Relaxed surfaces of AgIn2Se2As (Cm)

Miller indices refer to the conventional cell with roughly a = 14.2 Å, b = 4.3 Å, c = 6.1 Å, beta = 115.2°. A slab's termination, or an adsorbate's site, needn't be the most stable one. Unless it was free, the lattice is the bulk crystal's, which may come from another functional.

A (001) slab (3 Ag, 3 As, 6 In and 6 Se atoms), relaxed in r2SCAN+rVV10 with the first 6 atoms held:
18
Lattice="4.2688 0 0 2.1344 7.0892 0 0 0 29.5655" pbc="T T F"
Ag 2.134 4.539 12.725
Se 2.134 1.895 13.22
In 4.269 1.153 14.663
As 2.134 5.689 15.002
In 4.269 5.13 16.365
Se 4.269 2.549 16.84
Se 2.134 4.142 7.378
Ag 2.134 6.497 8.122
In 4.269 3.832 8.922
As 4.269 1.325 9.631
In 2.134 0.582 10.885
Se 4.269 5.078 11.245
Ag 2.134 1.934 18.255
Se 4.269 6.379 18.751
In 2.134 5.762 20.257
As 2.134 3.192 20.488
In 4.269 2.184 21.461
Se 2.134 6.984 22.477

A (010) slab (5 Ag, 5 As, 10 In and 10 Se atoms), relaxed in r2SCAN+rVV10:
30
Lattice="6.1131 0 0 -0.0462 12.8148 0 0 0 22.9376" pbc="T T F"
Se 1.33 6.373 6.826
As 1.747 10.631 6.847
Se 1.52 2.135 7.203
In 0.384 8.654 7.667
In 0.254 4.261 7.81
Ag 0.39 12.529 7.809
Ag 2.674 6.431 9.102
In 2.809 10.732 9.211
In 3.062 2.15 9.304
As 4.338 4.432 9.353
Se 4.48 8.496 9.355
Se 4.427 12.808 9.359
Se 1.439 2.208 11.469
In 5.874 4.337 11.469
Se 1.403 6.409 11.469
In -0.031 8.608 11.469
As 1.485 10.703 11.469
Ag 6.049 12.729 11.469
In 3.062 2.15 13.634
As 4.338 4.432 13.585
Se 4.48 8.496 13.583
Se 4.427 12.808 13.579
In 2.809 10.732 13.727
Ag 2.674 6.431 13.836
In 0.254 4.261 15.128
Ag 0.39 12.529 15.129
In 0.384 8.654 15.271
Se 1.52 2.135 15.735
Se 1.33 6.373 16.112
As 1.747 10.631 16.091

A (112) slab (5 Ag, 5 As, 10 In and 10 Se atoms), relaxed in r2SCAN+rVV10 with the first 6 atoms held:
30
Lattice="7.4035 0 0 -0.0433 10.5004 0 0 0 23.1028" pbc="T T F"
Ag 7.34 0.019 11.543
Se 7.357 2.652 11.514
In 4.885 3.535 11.502
As 4.966 6.127 11.502
In 2.52 6.932 11.601
Se 2.426 9.611 11.562
Se 4.897 6.222 6.652
As 2.521 9.767 7.119
Se 0.073 2.664 7.284
In 2.887 7.272 7.727
Ag 5.212 3.948 7.768
In 0.325 0.202 8.006
Ag 5.671 6.635 9.096
In 3.727 0.071 9.347
As 3.736 2.659 9.371
In 1.293 3.503 9.431
Se 1.139 6.187 9.392
Se 6.036 9.408 9.441
Se 1.153 5.965 13.597
As 6.186 9.579 13.616
Se 3.638 2.593 13.704
In 6.135 6.979 13.7
In 3.76 10.416 13.78
Ag 0.822 3.233 13.974
Ag 2.783 7.251 15.15
In 0.205 0.348 15.36
In 5.467 3.557 15.357
Se 5.002 6.052 15.854
Se 2.467 9.719 15.893
As 0.186 2.667 16.416

A (51-2) slab (5 Ag, 5 As, 10 In and 10 Se atoms), relaxed in r2SCAN+rVV10 with the first 6 atoms held:
30
Lattice="7.4226 0 0 0.0813 10.5002 0 0 0 23.1356" pbc="T T F"
In 2.48 3.496 11.494
Ag 4.932 6.98 11.491
Se 4.991 9.613 11.5
Se 7.385 2.572 11.553
As 2.544 6.087 11.574
In 7.453 10.392 11.645
Se 0.069 2.64 6.728
As 4.72 9.673 6.957
Se 2.455 6.137 7.361
Ag 6.776 0.326 7.702
In 2.114 3.518 7.827
In 4.773 7.36 7.967
Ag 6.412 3.119 9.037
In 3.744 0.007 9.238
Se 6.266 5.878 9.432
Se 1.219 9.639 9.403
As 3.865 2.612 9.455
In 1.204 6.986 9.54
Se 3.667 2.539 13.638
Se 6.21 5.987 13.632
In 1.255 6.984 13.648
As 1.385 9.589 13.717
Ag 3.874 10.358 13.831
In 6.161 3.276 13.906
In 4.575 7.269 15.159
Ag 1.871 3.498 15.271
In 7.124 0.259 15.365
Se 2.427 6.106 15.83
Se 4.997 9.559 16.132
As 7.11 2.678 16.221
